Relaxed structures from a DFT study of these cases:
- SiH2I2 adsorbed on amorphous Si3N4 with 4.3 NH2 and 4.3 NH per nm²
- the reaction N-H* + SiH2I2 → N-SiH2I* + HI on amorphous Si3N4 with 4.3 NH2 and 4.3 NH per nm²
- the reaction SiH2I2 → SiH2I* + I* on amorphous Si3N4 with 4.3 NH2 and 4.3 NH per nm²

They can include metastable forms and reference structures, such as a clean host or a free molecule. Learned potentials proposed many of the starting structures, and made any amorphous part.

A slab (H29IN46Si32), relaxed in r2SCAN+rVV10 with the first 39 atoms held:
108
Lattice="10.7284 0 0 0.5929 10.8538 0 0 0 27.5" pbc="T T F"
H 2.188 4.547 6
H 5.754 2.33 6.18
H 10.494 4.26 6.169
H 3.997 7.335 6.398
H 6.981 8.052 6.418
H 3.483 2.948 6.589
H 6.258 10.457 6.727
H 5.228 4.858 6.786
Si 1.007 4.578 6.898
H 1.956 8.568 7.009
H 10.335 1.802 7.178
N 3.734 6.919 7.282
Si 5.192 1.868 7.478
N 3.711 2.662 7.536
N 8.811 6.255 7.483
H 2.967 10.382 7.474
N 5.474 0.144 7.553
H 8.732 0.884 7.606
H 11.187 8.916 7.608
N 0.959 6.191 7.706
Si 7.428 7.49 7.714
N 8.138 0.096 7.828
Si 4.791 5.75 7.882
Si 2.231 7.385 7.867
N 10.335 8.554 8.019
N 1.193 3.546 8.276
Si 10.277 6.88 8.401
N 3.258 10.443 8.433
Si 10.619 2.415 8.501
N 6.178 6.616 8.522
Si 6.696 0.455 8.708
N 6.376 2.136 8.84
Si 2.89 3.427 8.774
Si 9.291 9.658 8.783
Si 8.696 4.95 8.914
N 7.897 8.588 8.904
N 9.094 3.269 8.985
N 3.942 4.813 9.137
N 2.371 7.853 9.543
Si 2.263 0.795 9.617
N 0.541 1.135 9.554
Si 3.487 9.26 9.629
Si 7.497 3.03 9.839
N 9.795 5.969 9.783
N 7.274 4.741 9.891
N 3.076 2.262 10.001
N 4.98 8.624 10.001
Si 6.64 8.917 10.042
Si 6.426 6.201 10.217
N 7.101 10.532 10.345
N 9.644 10.518 10.315
Si 3.922 5.089 10.826
N 3.427 10.558 10.811
Si 10.527 0.268 10.889
Si 1.967 7.055 11.097
N 7.039 7.591 11.103
N 5.013 6.281 11.246
N 2.295 5.333 11.281
Si 10.026 5.743 11.439
N 7.791 2.466 11.46
Si 8.422 10.338 11.511
Si 3.646 2.448 11.632
N 4.631 3.788 11.609
Si 4.705 7.94 11.617
N 0.969 9.669 11.582
N 10.511 4.113 11.791
N 11.11 7.048 11.752
N 3.032 7.984 12.139
N 4.739 1.272 12.252
N 10.489 1.352 12.26
Si 9.443 2.762 12.27
Si 4.385 10.704 12.266
Si 1.428 4.239 12.383
Si 10.633 8.572 12.387
N 8.965 8.863 12.374
Si 6.456 1.775 12.548
H 5.103 4.006 12.482
N 8.72 6.022 12.507
N 2.209 2.693 12.588
Si 7.917 7.512 12.555
N 5.259 9.274 12.588
Si 2.151 9.365 12.807
N 7.374 0.379 12.89
H 8.577 5.337 13.238
Si 1.266 1.374 13.26
N 2.942 10.812 13.32
H 5.766 9.11 13.451
N 6.229 2.892 13.827
H 7.999 10.743 13.772
N 9.098 3.188 13.924
N 0.874 8.755 13.861
N 1.307 4.857 13.999
N 7.053 7.64 14.044
H 1.055 5.834 14.091
H 7.051 3.349 14.203
H 9.856 3.744 14.313
H 6.515 6.843 14.357
H 8.9 2.407 14.54
H 5.527 2.684 14.519
H 2.102 4.665 14.593
H 7.576 8.027 14.822
N 0.832 1.515 14.905
H 0.34 2.314 15.268
Si 0.635 8.698 15.52
H 1.538 1.2 15.555
H 11.056 7.339 16.033
H 1.773 9.28 16.263
I 9.339 9.963 16.276

A slab (H29IN46Si32), relaxed in r2SCAN+rVV10 with the first 39 atoms held:
108
Lattice="10.7284 0 0 0.5929 10.8538 0 0 0 27.5" pbc="T T F"
H 2.188 4.547 6
H 5.754 2.33 6.18
H 10.494 4.261 6.169
H 3.997 7.335 6.398
H 6.981 8.052 6.417
H 3.483 2.948 6.589
H 6.258 10.457 6.727
H 5.228 4.859 6.786
Si 1.007 4.577 6.898
H 1.956 8.568 7.009
H 10.335 1.802 7.178
N 3.734 6.919 7.282
Si 5.192 1.868 7.478
N 3.711 2.662 7.536
N 8.811 6.255 7.483
H 2.967 10.382 7.474
N 5.474 0.144 7.553
H 8.732 0.884 7.605
H 11.187 8.916 7.608
N 0.959 6.191 7.706
Si 7.428 7.49 7.714
N 8.138 0.096 7.828
Si 4.791 5.75 7.882
Si 2.231 7.385 7.867
N 10.335 8.554 8.019
N 1.193 3.546 8.275
Si 10.277 6.88 8.401
N 3.258 10.443 8.433
Si 10.619 2.415 8.501
N 6.178 6.616 8.522
Si 6.697 0.455 8.707
N 6.376 2.136 8.839
Si 2.889 3.427 8.774
Si 9.291 9.658 8.783
Si 8.696 4.95 8.914
N 7.897 8.588 8.904
N 9.094 3.269 8.985
N 3.942 4.813 9.137
N 2.371 7.853 9.543
Si 2.263 0.795 9.616
N 0.541 1.138 9.562
Si 3.487 9.261 9.631
Si 7.497 3.03 9.838
N 9.798 5.967 9.785
N 7.276 4.741 9.895
N 3.077 2.262 9.998
N 4.981 8.626 10
Si 6.639 8.917 10.042
Si 6.424 6.201 10.217
N 7.103 10.531 10.345
N 9.647 10.52 10.315
Si 3.919 5.096 10.823
N 3.431 10.561 10.807
Si 10.527 0.266 10.898
Si 1.964 7.068 11.102
N 7.036 7.589 11.102
N 5.011 6.283 11.246
N 2.29 5.339 11.269
Si 10.029 5.752 11.443
N 7.789 2.462 11.461
Si 8.427 10.337 11.511
Si 3.654 2.446 11.623
N 4.625 3.794 11.606
Si 4.701 7.943 11.618
N 0.967 9.683 11.618
N 10.515 4.115 11.8
N 11.111 7.051 11.766
N 3.033 7.994 12.136
N 4.742 1.27 12.246
N 10.479 1.362 12.265
Si 9.43 2.773 12.271
Si 4.381 10.704 12.264
Si 1.438 4.237 12.355
Si 10.639 8.577 12.43
N 8.963 8.863 12.371
Si 6.451 1.775 12.548
H 5.094 4.018 12.479
N 8.732 6.031 12.519
N 2.213 2.694 12.577
Si 7.916 7.514 12.551
N 5.262 9.275 12.589
Si 2.148 9.361 12.847
N 7.386 0.389 12.9
Si 1.263 1.383 13.236
H 8.57 5.319 13.224
N 2.95 10.83 13.316
H 5.767 9.12 13.456
H 7.856 10.671 13.723
N 6.211 2.878 13.83
N 9.042 3.236 13.903
N 0.865 8.804 13.88
N 1.398 4.926 13.956
H 0.982 5.853 13.967
N 7.04 7.654 14.039
H 6.933 3.501 14.155
H 6.333 6.958 14.25
H 5.415 2.8 14.442
H 9.873 3.571 14.382
H 8.611 2.519 14.474
H 0.986 8.153 14.641
N 0.8 1.743 14.863
H 7.625 7.772 14.856
H 10.597 1.439 15.113
H 3.181 3.364 15.146
Si 2.308 4.535 15.333
H 1.447 1.348 15.536
I 3.881 6.429 15.825
H 1.515 4.451 16.577

A slab (H29IN46Si32), relaxed in r2SCAN+rVV10 with the first 39 atoms held:
108
Lattice="10.7284 0 0 0.5929 10.8538 0 0 0 27.5" pbc="T T F"
H 2.188 4.547 6
H 5.754 2.33 6.18
H 10.494 4.26 6.169
H 3.997 7.335 6.398
H 6.981 8.052 6.418
H 3.483 2.948 6.589
H 6.258 10.457 6.727
H 5.228 4.858 6.786
Si 1.007 4.578 6.898
H 1.956 8.568 7.009
H 10.335 1.802 7.178
N 3.734 6.919 7.282
Si 5.192 1.868 7.478
N 3.711 2.662 7.536
N 8.811 6.255 7.483
H 2.967 10.382 7.474
N 5.474 0.144 7.553
H 8.732 0.884 7.606
H 11.187 8.916 7.608
N 0.959 6.191 7.706
Si 7.428 7.49 7.714
N 8.138 0.096 7.828
Si 4.791 5.75 7.882
Si 2.231 7.385 7.867
N 10.335 8.554 8.019
N 1.193 3.546 8.275
Si 10.277 6.88 8.401
N 3.258 10.443 8.433
Si 10.619 2.415 8.501
N 6.178 6.616 8.522
Si 6.696 0.455 8.708
N 6.376 2.136 8.839
Si 2.89 3.427 8.774
Si 9.291 9.658 8.783
Si 8.696 4.95 8.914
N 7.897 8.588 8.904
N 9.094 3.269 8.985
N 3.942 4.813 9.137
N 2.371 7.853 9.543
Si 2.273 0.795 9.612
N 0.551 1.149 9.573
Si 3.481 9.262 9.638
Si 7.496 3.033 9.841
N 9.802 5.963 9.786
N 7.275 4.746 9.895
N 3.127 2.245 9.963
N 4.976 8.635 10.004
Si 6.633 8.923 10.038
Si 6.419 6.207 10.219
N 7.106 10.534 10.341
N 9.646 10.529 10.306
Si 3.918 5.094 10.825
N 3.42 10.567 10.818
Si 10.527 0.256 10.889
Si 1.962 7.071 11.105
N 7.01 7.605 11.116
N 5.002 6.286 11.23
N 2.291 5.342 11.285
Si 10.025 5.751 11.449
N 7.788 2.479 11.473
Si 8.427 10.335 11.505
Si 3.69 2.432 11.581
N 4.638 3.799 11.628
Si 4.71 7.941 11.629
N 0.967 9.679 11.615
N 10.5 4.108 11.807
N 11.11 7.045 11.767
N 3.033 7.999 12.129
N 4.749 1.261 12.24
N 10.47 1.342 12.276
Si 9.428 2.767 12.29
Si 1.439 4.221 12.336
N 8.972 8.863 12.344
Si 4.379 10.703 12.273
N 2.202 2.652 12.442
Si 10.64 8.57 12.428
N 8.718 6.047 12.509
Si 6.46 1.778 12.563
H 4.928 4.09 12.559
Si 7.906 7.539 12.562
N 5.242 9.277 12.61
Si 2.142 9.349 12.849
N 7.387 0.383 12.888
Si 1.29 1.378 13.132
H 8.446 5.329 13.161
N 2.921 10.835 13.332
H 5.793 9.126 13.452
H 7.925 10.701 13.741
N 6.269 2.789 13.93
N 0.86 8.801 13.88
N 9.157 3.098 13.973
H 6.647 3.722 13.983
N 1.484 4.642 14.016
N 7.072 7.726 14.048
H 9.409 4.017 14.312
H 1.668 5.61 14.252
H 6.344 7.071 14.341
H 5.38 2.781 14.414
H 8.345 2.73 14.455
H 0.975 8.119 14.617
N 0.966 2.046 14.796
H 10.7 2.361 14.798
H 7.656 7.936 14.847
H 3.375 2.737 14.995
Si 2.145 3.531 15.15
I 4.403 5.675 15.435
H 1.08 1.319 15.501
H 1.79 3.827 16.549

A slab (H28N46Si31), relaxed in r2SCAN+rVV10 with the first 39 atoms held:
105
Lattice="10.7284 0 0 0.5929 10.8538 0 0 0 27.5" pbc="T T F"
H 2.188 4.547 6
H 5.754 2.33 6.18
H 10.494 4.26 6.169
H 3.997 7.335 6.398
H 6.981 8.052 6.418
H 3.483 2.948 6.589
H 6.258 10.457 6.727
H 5.228 4.858 6.786
Si 1.007 4.578 6.898
H 1.956 8.568 7.009
H 10.335 1.802 7.178
N 3.734 6.919 7.282
Si 5.192 1.868 7.478
N 3.711 2.662 7.536
N 8.811 6.255 7.483
H 2.967 10.382 7.474
N 5.474 0.144 7.553
H 8.732 0.884 7.606
H 11.187 8.916 7.608
N 0.959 6.191 7.706
Si 7.428 7.49 7.714
N 8.138 0.096 7.828
Si 4.791 5.75 7.882
Si 2.231 7.385 7.867
N 10.335 8.554 8.019
N 1.193 3.546 8.276
Si 10.277 6.88 8.401
N 3.258 10.443 8.433
Si 10.619 2.415 8.501
N 6.178 6.616 8.522
Si 6.696 0.455 8.708
N 6.376 2.136 8.84
Si 2.89 3.427 8.774
Si 9.291 9.658 8.783
Si 8.696 4.95 8.914
N 7.897 8.588 8.904
N 9.094 3.269 8.985
N 3.942 4.813 9.137
N 2.371 7.853 9.543
Si 2.262 0.796 9.616
N 0.541 1.135 9.557
Si 3.484 9.262 9.63
Si 7.498 3.028 9.839
N 9.795 5.968 9.782
N 7.276 4.741 9.896
N 3.08 2.261 9.997
N 4.979 8.627 9.998
Si 6.638 8.919 10.039
Si 6.423 6.199 10.215
N 7.104 10.531 10.345
N 9.649 10.519 10.316
Si 3.923 5.09 10.826
N 3.424 10.561 10.811
Si 10.532 0.266 10.899
Si 1.964 7.062 11.103
N 7.032 7.591 11.099
N 5.012 6.282 11.247
N 2.298 5.337 11.283
Si 10.029 5.746 11.438
N 7.794 2.456 11.458
Si 8.429 10.336 11.509
Si 3.653 2.448 11.624
N 4.639 3.788 11.6
Si 4.702 7.944 11.613
N 0.965 9.675 11.613
N 10.509 4.113 11.789
N 11.107 7.047 11.756
N 3.035 7.986 12.143
N 4.739 1.269 12.251
N 10.5 1.358 12.263
Si 9.446 2.758 12.272
Si 4.374 10.705 12.269
Si 1.427 4.236 12.365
Si 10.637 8.57 12.423
N 8.96 8.859 12.373
Si 6.457 1.772 12.544
H 5.113 4.003 12.474
N 8.734 6.03 12.52
Si 7.916 7.512 12.543
N 2.217 2.701 12.576
N 5.259 9.277 12.587
Si 2.141 9.356 12.841
N 7.389 0.384 12.897
H 8.51 5.303 13.187
Si 1.279 1.388 13.265
N 2.94 10.816 13.327
H 5.767 9.119 13.451
H 7.901 10.685 13.737
N 6.229 2.894 13.821
N 9.086 3.186 13.923
N 0.862 8.789 13.873
N 1.301 4.843 13.997
N 7.031 7.632 14.035
H 0.949 5.792 14.056
H 7.064 3.317 14.21
H 9.852 3.74 14.298
H 6.408 6.864 14.254
H 8.976 2.378 14.527
H 5.519 2.685 14.506
H 2.165 4.792 14.523
H 0.967 8.121 14.622
H 7.618 7.806 14.84
N 0.857 1.662 14.907
H 0.772 2.621 15.213
H 1.421 1.134 15.557
